Relaxed surfaces of KVIn2N4 (P3121)

Miller indices refer to the conventional cell with roughly a = 5.6 Å, c = 13.8 Å. A slab's termination, or an adsorbate's site, needn't be the most stable one. Unless it was free, the lattice is the bulk crystal's, which may come from another functional.

A (0001) slab (12 In, 6 K, 24 N and 6 V atoms), relaxed in r2SCAN with the first 18 atoms held:
48
Lattice="5.5033 0 0 0 9.532 0 0 0 29.2121" pbc="T T F"
K 2.341 0 12.331
K 5.092 4.766 12.331
N 1.333 2.562 13.172
N 4.085 7.328 13.172
In 4.776 1.984 13.532
In 2.025 6.75 13.532
N 3.792 3.668 14.519
N 1.04 8.434 14.519
V 1.999 3.463 14.606
V 4.751 8.229 14.606
N 4.032 0.352 14.693
N 1.28 5.118 14.693
In 2.082 0.362 15.681
In 4.834 5.128 15.681
N 1.552 2.435 16.04
N 4.303 7.201 16.04
K 4.333 2.027 16.881
K 1.581 6.793 16.881
K 4.395 7.288 7.663
N 4.213 2.184 8.639
N 1.509 7.035 8.558
In 4.721 4.042 9.351
In 1.909 8.917 9.371
N 3.973 9.053 9.896
V 4.678 1.219 9.998
N 1.211 4.385 9.985
N 3.785 5.799 10.043
V 1.956 6.03 9.963
N 0.986 1.021 10.213
In 1.999 2.728 11.067
In 4.747 7.48 11.108
N 1.353 7.011 11.43
N 4.066 2.221 11.457
N 5.339 4.622 17.737
N 2.701 9.444 17.808
In 1.359 3.135 18.106
In 4.105 7.796 18.149
N 0.379 1.416 19.076
N 3.128 6.111 19.094
V 4.235 4.655 19.236
N 0.418 7.987 19.224
V 1.464 9.471 19.228
N 3.129 3.197 19.306
In 3.927 1.242 19.73
In 1.214 6.183 19.956
N 5.403 4.694 20.559
N 2.451 0.115 20.658
K 1.349 2.605 21.529

A (10-10) slab (18 In, 9 K, 36 N and 9 V atoms), relaxed in r2SCAN:
72
Lattice="5.5033 0 0 0 13.6521 0 0 0 30.5698" pbc="T T F"
K 4.379 5.056 7.446
N 1.642 5.646 8.206
N 2.155 8.695 8.792
N 3.194 2.529 9.009
In 2.659 10.757 8.952
In 1.632 3.831 9.289
V 2.174 6.974 9.317
N 3.876 6.655 9.526
K 5.18 9.011 10.018
In 4.742 12.487 10.016
N 1.109 11.533 10.188
V 4.185 2.363 10.432
N 5.438 3.731 10.523
N 5.175 0.831 10.565
N 1.272 6.785 10.921
In 4.872 5.752 11.087
N 3.628 11.244 11.499
V 1.855 11.404 11.815
N 3.076 2.422 11.903
In 1.281 1.242 12.022
In 1.938 7.945 12.537
K 1.551 4.593 12.713
N 1.218 9.964 12.729
N 1.476 12.871 12.813
N 4.277 5.35 13.101
N 3.998 8.211 13.111
In 4.64 10.252 13.163
K 4.247 13.641 13.175
In 4.066 3.284 13.677
N 0.365 2.165 13.814
V 4.684 6.825 14.082
N 0.971 6.931 14.25
N 3.955 11.434 14.838
In 2.012 12.448 14.861
N 2.54 3.701 15.177
V 1.42 2.275 15.285
K 2.268 9.101 15.285
N 2.54 0.85 15.393
In 2.012 5.755 15.709
N 3.955 6.769 15.732
N 0.971 11.272 16.32
V 4.684 11.378 16.488
N 0.365 2.386 16.756
In 4.066 1.266 16.893
K 4.247 4.562 17.394
In 4.64 7.951 17.407
N 3.998 9.992 17.458
N 4.277 12.853 17.469
N 1.476 5.332 17.757
N 1.218 8.238 17.841
K 1.551 13.61 17.856
In 1.938 10.258 18.033
In 1.281 3.309 18.548
N 3.076 2.128 18.667
V 1.855 6.799 18.755
N 3.628 6.959 19.07
In 4.872 12.451 19.483
N 1.272 11.418 19.649
N 5.438 0.819 20.047
N 5.175 3.72 20.004
V 4.185 2.187 20.138
N 1.109 6.67 20.382
In 4.742 5.716 20.554
K 5.18 9.192 20.551
N 3.876 11.548 21.044
In 1.632 0.719 21.281
V 2.174 11.228 21.253
N 3.194 2.021 21.56
In 2.659 7.446 21.617
N 2.155 9.508 21.778
N 1.642 12.557 22.364
K 4.379 13.147 23.124

A (0001) slab (6 In, 3 K, 12 N and 3 V atoms), relaxed in r2SCAN with the first 8 atoms held:
24
Lattice="5.5033 0 0 -2.7516 4.766 0 0 0 28.3705" pbc="T T F"
K -1.17 2.027 12.331
N -0.133 4.64 13.172
In 1.397 3.144 13.532
N 0.431 1.45 14.519
V 1.505 0 14.606
N 3.183 3.316 14.693
In 4.148 1.622 15.681
N 2.618 0.126 16.04
K 2.559 0.22 7.728
N 1.472 2.685 8.432
In -0.252 2.02 9.466
V 2.122 3.473 9.896
N -1.567 3.681 9.869
N 4.117 0.369 10.079
In 2.166 0.338 11.152
N 1.492 2.416 11.307
K 1.559 2.744 16.848
N -1.194 2.361 17.661
In -0.642 4.358 18.268
N 1.343 4.44 19.077
N 1.1 1.188 19.197
V -0.709 1.364 19.161
In 2.216 2.778 19.998
N -1.304 2.41 20.413

A (10-11) slab (18 In, 9 K, 36 N and 9 V atoms), relaxed in r2SCAN with the first 24 atoms held:
72
Lattice="5.5033 0 0 2.7516 14.4601 0 0 0 28.6451" pbc="T T F"
K 5.092 7.022 12.28
K 1.581 2.057 12.694
N 6.784 9.368 12.726
In 4.834 10.304 13.042
N 3.183 13.863 13.132
In 4.148 0.556 13.352
N 4.303 2.717 13.357
In 2.025 5.234 13.757
N 3.792 8.726 14.038
N 5.37 12.071 14.176
V 1.999 8.741 14.26
N 4.085 5.383 14.421
V 4.257 13.467 14.53
N 6.837 7.09 14.638
V 4.751 3.733 14.799
N 2.618 0.402 14.883
N 1.04 3.747 15.021
In 4.776 7.239 15.302
N 7.055 9.756 15.702
In 6.9 11.918 15.707
N 3.183 13.071 15.927
In 2.082 2.169 16.017
N 4.032 3.105 16.333
K 4.333 10.416 16.365
K 2.416 8.706 7.585
K 4.281 3.525 8.066
N 4.127 10.81 8.207
N 3.203 1.017 8.615
N 1.595 4.125 8.927
In 2.459 11.798 8.943
In 1.577 2.037 9.309
In 4.888 6.816 9.407
N 6.649 10.253 9.484
V 4.828 10.289 9.689
N 2.66 13.688 9.676
N 1.442 6.94 9.755
V 4.212 0.582 9.977
N 4.106 8.616 10.119
V 2.045 5.221 10.186
N 5.328 1.975 10.418
N 3.883 5.243 10.369
In 2.045 8.774 10.794
N 4.297 11.312 11.134
In 4.159 13.488 11.235
N 3.161 0.201 11.412
In 4.877 3.749 11.537
N 1.33 4.705 11.789
K 7.081 11.999 11.978
K 2.395 5.457 16.714
K 4.33 0.481 17.132
N 4.079 7.818 17.213
In 2.124 8.712 17.574
N 5.891 12.269 17.616
N 1.544 1.124 17.828
In 4.145 13.449 17.875
In 4.798 3.685 18.384
N 2.582 10.525 18.596
N 6.611 7.213 18.703
N 1.368 3.787 18.848
V 4.765 7.249 18.832
V 6.948 11.895 19.066
N 4.11 5.572 19.159
V 2.092 2.104 19.31
N 3.892 2.099 19.446
N 2.598 13.266 19.387
In 2.074 5.565 19.598
In 4.309 10.419 19.745
N 4.271 8.337 20.082
In 5.166 0.686 20.247
N 5.94 11.437 20.416
N 1.502 1.419 20.742
K 6.985 8.895 21.05

A (10-12) slab (18 In, 9 K, 36 N and 9 V atoms), relaxed in r2SCAN with the first 29 atoms held:
72
Lattice="5.5033 0 0 0 16.6505 0 0 0 28.6486" pbc="T T F"
In 2.025 6.855 11.987
K 1.581 16.493 11.984
N 2.618 11.812 12.209
In 4.148 14.869 12.212
N 4.303 0.299 12.8
K 5.092 4.734 12.927
V 1.505 13.059 12.927
N 4.303 9.169 13.053
In 4.148 11.25 13.641
N 2.618 14.307 13.644
In 2.025 2.614 13.866
K 1.581 9.626 13.87
N 1.28 6.872 13.99
N 0.431 12.3 14.166
V 4.751 0.886 14.463
N 4.085 2.577 14.545
In 4.834 7.688 14.547
N 1.04 0.84 14.681
N 3.792 5.9 15.08
N 1.333 4.162 15.216
In 2.082 15.702 15.214
V 1.999 5.854 15.298
N 3.183 11.09 15.595
N 4.032 16.518 15.771
In 4.776 4.126 15.895
K 4.333 13.764 15.891
N 5.37 9.083 16.117
In 1.397 12.14 16.12
N 1.552 14.221 16.708
N 3.297 0.036 7.759
K 4.33 2.636 7.833
N 5.293 14.5 8.238
In 1.693 0.888 8.698
K 2.382 7.502 8.833
N 1.54 2.959 8.923
V 4.271 15.773 8.916
K 4.277 12.379 9.596
N 0.028 0.224 9.812
In 1.21 14.538 9.758
In 4.873 5.344 10.002
N 4.068 9.597 10.077
N 3.171 15.019 10.238
V 2.047 3.593 10.464
N 3.889 3.532 10.615
N 1.409 5.331 10.595
In 2.32 10.164 11.022
N 1.053 8.555 11.09
In 4.898 1.75 11.266
N 4.077 6.894 11.285
V 4.751 8.59 11.345
N 0.418 13.788 11.662
N 1.338 2.605 11.831
K 2.26 1.976 16.783
V 4.218 10.312 16.896
N 1.567 6.398 17.078
In 1.618 8.559 17.142
N 3.831 3.931 17.638
N 5.329 11.575 17.561
In 4.657 16.629 18.029
N 3.176 9.51 18.051
V 2.017 14.811 18.413
N 1.235 16.556 18.475
In 2.111 4.879 18.571
N 3.82 14.763 18.556
K 4.497 7.08 18.672
In 5.106 13.178 18.893
N 0.842 3.295 19.113
V 4.512 3.362 19.201
N 3.883 1.621 19.31
N 1.444 13.726 19.57
In 1.82 1.505 19.664
N 3.728 4.673 20.059
